Relaxed structures from a DFT study of AlCpI2 adsorbed on Al/Sc-terminated Al3Sc(111)

They can include metastable forms and reference structures, such as a clean host or a free molecule. Learned potentials proposed many of the starting structures, and made any amorphous part.

A slab (Al49C5H5I2Sc16), relaxed in rev-vdW-DF2 with the first 32 atoms held:
77
Lattice="11.5808 0 0 -5.7904 10.0292 0 0 0 25" pbc="T T F"
Sc 0 0 6
Al 2.895 0 6
Sc 5.79 0 6
Al 8.686 0 6
Al -1.448 2.507 6
Al 1.448 2.507 6
Al 4.343 2.507 6
Al 7.238 2.507 6
Sc -2.895 5.015 6
Al 0 5.015 6
Sc 2.895 5.015 6
Al 5.79 5.015 6
Al -4.343 7.522 6
Al -1.448 7.522 6
Al 1.448 7.522 6
Al 4.343 7.522 6
Al 1.448 0.836 8.364
Al 4.343 0.836 8.364
Al 7.238 0.836 8.364
Al 10.133 0.836 8.364
Sc 0 3.343 8.364
Al 2.895 3.343 8.364
Sc 5.79 3.343 8.364
Al 8.686 3.343 8.364
Al -1.448 5.85 8.364
Al 1.448 5.85 8.364
Al 4.343 5.85 8.364
Al 7.238 5.85 8.364
Sc -2.895 8.358 8.364
Al 0 8.358 8.364
Sc 2.895 8.358 8.364
Al 5.79 8.358 8.364
Sc 2.898 1.666 10.699
Sc 8.667 1.683 10.715
Al -1.445 4.199 10.743
Sc 0.001 6.702 10.707
Sc 5.787 6.693 10.703
Al 0.007 1.684 10.771
Al 5.777 1.702 10.75
Al 1.436 4.183 10.768
Al 4.354 4.176 10.791
Al 7.205 4.18 10.781
Al -2.902 6.715 10.802
Al 2.901 6.713 10.797
Al -4.337 9.185 10.795
Al -1.495 9.172 10.771
Al 1.478 9.181 10.765
Al 4.327 9.189 10.796
Al 10.144 2.478 12.997
Sc -0.02 10.014 13.047
Al 1.517 2.486 13.102
Al 0.001 4.976 13.098
Sc -0.01 0.022 13.247
Al 4.378 2.491 13.182
Al 7.138 2.472 13.156
Sc 2.877 5.003 13.238
Al 5.785 5 13.214
Sc 8.701 4.973 13.201
Al -4.318 7.514 13.227
Al 4.314 7.521 13.197
Al 1.464 7.559 13.222
Al -2.883 9.976 13.236
Al 2.841 9.998 13.215
Al -1.464 7.523 13.254
Al -0.003 2.393 15.283
H 3.305 5.719 15.613
I 9.098 3.719 15.929
C 2.766 4.802 15.89
H 4.437 3.298 16.072
C 3.378 3.529 16.185
C 1.421 4.736 16.224
H 0.705 5.556 16.2
I 5.504 9.956 16.283
C 2.417 2.687 16.704
C 1.135 3.389 16.711
H 2.569 1.663 17.04
H 0.431 3.258 17.544

A slab (Al49C5H5I2Sc16), relaxed in rev-vdW-DF2 with the first 32 atoms held:
77
Lattice="11.5808 0 0 -5.7904 10.0292 0 0 0 25" pbc="T T F"
Sc 0 0 6
Al 2.895 0 6
Sc 5.79 0 6
Al 8.686 0 6
Al -1.448 2.507 6
Al 1.448 2.507 6
Al 4.343 2.507 6
Al 7.238 2.507 6
Sc -2.895 5.015 6
Al 0 5.015 6
Sc 2.895 5.015 6
Al 5.79 5.015 6
Al -4.343 7.522 6
Al -1.448 7.522 6
Al 1.448 7.522 6
Al 4.343 7.522 6
Al 1.448 0.836 8.364
Al 4.343 0.836 8.364
Al 7.238 0.836 8.364
Al 10.133 0.836 8.364
Sc 0 3.343 8.364
Al 2.895 3.343 8.364
Sc 5.79 3.343 8.364
Al 8.686 3.343 8.364
Al -1.448 5.85 8.364
Al 1.448 5.85 8.364
Al 4.343 5.85 8.364
Al 7.238 5.85 8.364
Sc -2.895 8.358 8.364
Al 0 8.358 8.364
Sc 2.895 8.358 8.364
Al 5.79 8.358 8.364
Sc 2.881 1.668 10.714
Sc 8.678 1.675 10.7
Sc 0.003 6.686 10.71
Sc 5.794 6.693 10.704
Al -0.018 1.688 10.757
Al 5.802 1.668 10.762
Al -1.416 4.168 10.761
Al 1.448 4.199 10.752
Al 4.351 4.187 10.794
Al 7.201 4.171 10.764
Al -2.889 6.743 10.773
Al 2.902 6.703 10.811
Al -4.335 9.183 10.767
Al -1.436 9.183 10.774
Al 1.465 9.184 10.799
Al 4.326 9.184 10.803
Al 1.388 2.615 13.041
Sc -2.891 5.036 13.042
Al 4.415 2.531 13.071
Al -2.831 9.964 13.079
Sc 0.049 0.045 13.173
Al -1.462 2.568 13.184
Al 7.243 2.579 13.193
Al -0.04 4.998 13.208
Al 5.828 5.024 13.225
Al -4.31 7.542 13.236
Al 1.485 7.565 13.194
Al 4.362 7.558 13.246
Al 2.94 10.014 13.196
Sc 5.812 0.025 13.256
Sc 2.901 5.006 13.268
Al -1.439 7.522 13.271
Al 3.252 2.609 15.375
H 0.78 9.444 15.607
C 6.038 0.321 15.924
I 1.005 1.007 15.904
H 7.699 1.843 16.031
C 6.65 1.599 16.2
C 4.712 0.368 16.329
I 2.704 5.049 16.309
H -1.788 9.571 16.321
C 4.436 1.708 16.834
C 5.706 2.426 16.771
H 5.859 3.452 17.102
H 3.749 1.846 17.679

A slab (Al49C5H5I2Sc16), relaxed in rev-vdW-DF2 with the first 32 atoms held:
77
Lattice="11.5808 0 0 -5.7904 10.0292 0 0 0 25" pbc="T T F"
Sc 0 0 6
Al 2.895 0 6
Sc 5.79 0 6
Al 8.686 0 6
Al -1.448 2.507 6
Al 1.448 2.507 6
Al 4.343 2.507 6
Al 7.238 2.507 6
Sc -2.895 5.015 6
Al 0 5.015 6
Sc 2.895 5.015 6
Al 5.79 5.015 6
Al -4.343 7.522 6
Al -1.448 7.522 6
Al 1.448 7.522 6
Al 4.343 7.522 6
Al 1.448 0.836 8.364
Al 4.343 0.836 8.364
Al 7.238 0.836 8.364
Al 10.133 0.836 8.364
Sc 0 3.343 8.364
Al 2.895 3.343 8.364
Sc 5.79 3.343 8.364
Al 8.686 3.343 8.364
Al -1.448 5.85 8.364
Al 1.448 5.85 8.364
Al 4.343 5.85 8.364
Al 7.238 5.85 8.364
Sc -2.895 8.358 8.364
Al 0 8.358 8.364
Sc 2.895 8.358 8.364
Al 5.79 8.358 8.364
Sc 2.892 1.667 10.7
Sc 8.68 1.677 10.709
Sc 0.008 6.677 10.709
Sc 5.783 6.692 10.701
Al -0.009 1.713 10.77
Al 5.787 1.698 10.805
Al -1.472 4.171 10.75
Al 1.444 4.159 10.758
Al 4.352 4.177 10.798
Al 7.217 4.181 10.814
Al -2.909 6.696 10.797
Al 2.9 6.703 10.771
Al -4.325 9.173 10.757
Al -1.455 9.207 10.762
Al 1.446 9.212 10.776
Al 4.291 9.174 10.773
Al -0.069 4.908 13.037
Sc 5.768 10.022 13.043
Al -1.497 7.574 13.07
Al 1.462 7.614 13.082
Al -1.425 2.49 13.213
Al 1.413 2.463 13.2
Al 7.194 2.519 13.203
Al 4.33 2.571 13.192
Sc 2.828 5.037 13.183
Al 5.74 5.01 13.232
Al 4.32 7.541 13.243
Al 7.204 7.559 13.221
Al -2.97 9.986 13.179
Sc 5.756 0.007 13.254
Al 8.671 0 13.263
Sc -2.891 5.023 13.268
Al -0.981 6.493 15.365
H 5.912 0.952 15.612
C 5.39 0.035 15.918
I 1.521 5.356 15.921
H 3.24 0.713 16
C -1.817 9.954 16.172
I 8.739 4.824 16.307
H 1.286 8.69 16.334
C 0.216 8.891 16.327
C -2.069 8.72 16.736
C -0.814 7.982 16.816
H -3.038 8.34 17.054
H -0.601 7.317 17.664

A slab (Al49C5H5I2Sc16), relaxed in rev-vdW-DF2 with the first 32 atoms held:
77
Lattice="11.5808 0 0 -5.7904 10.0292 0 0 0 25" pbc="T T F"
Sc 0 0 6
Al 2.895 0 6
Sc 5.79 0 6
Al 8.686 0 6
Al -1.448 2.507 6
Al 1.448 2.507 6
Al 4.343 2.507 6
Al 7.238 2.507 6
Sc -2.895 5.015 6
Al 0 5.015 6
Sc 2.895 5.015 6
Al 5.79 5.015 6
Al -4.343 7.522 6
Al -1.448 7.522 6
Al 1.448 7.522 6
Al 4.343 7.522 6
Al 1.448 0.836 8.364
Al 4.343 0.836 8.364
Al 7.238 0.836 8.364
Al 10.133 0.836 8.364
Sc 0 3.343 8.364
Al 2.895 3.343 8.364
Sc 5.79 3.343 8.364
Al 8.686 3.343 8.364
Al -1.448 5.85 8.364
Al 1.448 5.85 8.364
Al 4.343 5.85 8.364
Al 7.238 5.85 8.364
Sc -2.895 8.358 8.364
Al 0 8.358 8.364
Sc 2.895 8.358 8.364
Al 5.79 8.358 8.364
Sc 2.876 1.67 10.705
Al 5.765 1.672 10.743
Sc 8.68 1.657 10.716
Sc -0.005 6.684 10.707
Sc 5.789 6.699 10.7
Al 4.322 9.171 10.748
Al -0.009 1.714 10.772
Al -1.443 4.173 10.793
Al 1.418 4.172 10.801
Al 4.338 4.173 10.767
Al 7.219 4.184 10.771
Al -2.892 6.704 10.796
Al 2.89 6.708 10.796
Al -4.307 9.17 10.766
Al -1.47 9.179 10.797
Al 1.457 9.172 10.774
Al 7.256 2.536 12.999
Sc -5.767 10.023 13.049
Al 4.366 2.531 13.101
Al 5.772 5.077 13.095
Al 2.973 9.959 13.142
Sc 5.818 0.035 13.191
Al -1.396 2.481 13.218
Al 1.415 2.503 13.234
Al 0.01 4.98 13.194
Sc 2.915 5.004 13.242
Sc 8.671 4.998 13.24
Al 1.462 7.537 13.215
Al -4.306 7.567 13.235
Al -1.449 7.553 13.232
Al 4.346 7.562 13.2
Al -2.89 10.013 13.246
Al 6.631 3.827 15.287
H 2.093 5.021 15.624
I 6.76 0.996 15.906
C 3.155 5.007 15.903
H 3.624 7.202 16.124
H 3.529 2.84 16.176
C 3.884 3.869 16.217
C 3.952 6.168 16.223
I -2.669 4.799 16.281
C 5.193 4.284 16.713
C 5.16 5.746 16.737
H 5.971 6.383 17.086
H 5.651 3.726 17.542

A slab (Al49C5H5I2Sc16), relaxed in rev-vdW-DF2 with the first 32 atoms held:
77
Lattice="11.5808 0 0 -5.7904 10.0292 0 0 0 25" pbc="T T F"
Sc 0 0 6
Al 2.895 0 6
Sc 5.79 0 6
Al 8.686 0 6
Al -1.448 2.507 6
Al 1.448 2.507 6
Al 4.343 2.507 6
Al 7.238 2.507 6
Sc -2.895 5.015 6
Al 0 5.015 6
Sc 2.895 5.015 6
Al 5.79 5.015 6
Al -4.343 7.522 6
Al -1.448 7.522 6
Al 1.448 7.522 6
Al 4.343 7.522 6
Al 1.448 0.836 8.364
Al 4.343 0.836 8.364
Al 7.238 0.836 8.364
Al 10.133 0.836 8.364
Sc 0 3.343 8.364
Al 2.895 3.343 8.364
Sc 5.79 3.343 8.364
Al 8.686 3.343 8.364
Al -1.448 5.85 8.364
Al 1.448 5.85 8.364
Al 4.343 5.85 8.364
Al 7.238 5.85 8.364
Sc -2.895 8.358 8.364
Al 0 8.358 8.364
Sc 2.895 8.358 8.364
Al 5.79 8.358 8.364
Sc 2.886 1.674 10.701
Sc 8.678 1.673 10.709
Sc 0.012 6.683 10.709
Sc 5.793 6.691 10.7
Al -0.009 1.725 10.773
Al 5.778 1.688 10.814
Al -1.465 4.17 10.775
Al 1.435 4.165 10.771
Al 4.349 4.171 10.797
Al 7.214 4.168 10.804
Al -2.91 6.685 10.762
Al 2.911 6.699 10.758
Al -4.316 9.188 10.756
Al -1.463 9.2 10.797
Al 1.442 9.218 10.751
Al 4.302 9.18 10.77
Sc -0.006 0.022 13.043
Al 1.505 7.634 13.037
Al -0.073 4.955 13.082
Al -1.518 7.535 13.07
Al 2.845 0.009 13.219
Al 1.419 2.517 13.243
Al 7.205 2.537 13.202
Al 4.321 2.552 13.232
Al 5.728 4.992 13.19
Sc 2.841 5.06 13.182
Al -4.343 7.608 13.18
Al 4.363 7.572 13.201
Al 2.92 10.017 13.213
Al -1.455 2.519 13.261
Sc 8.661 5.038 13.253
Sc -0.006 10.019 13.269
Al -0.325 7.623 15.365
H 7.924 4.412 15.607
C 8.454 5.324 15.912
I 1.912 6.031 15.922
H 6.787 6.844 15.99
C -3.744 6.605 16.163
I 5.97 0.041 16.31
H -1.092 4.557 16.331
C -1.803 5.381 16.323
C -2.804 7.444 16.727
C -1.535 6.729 16.811
H -2.961 8.474 17.042
H -0.856 6.879 17.662
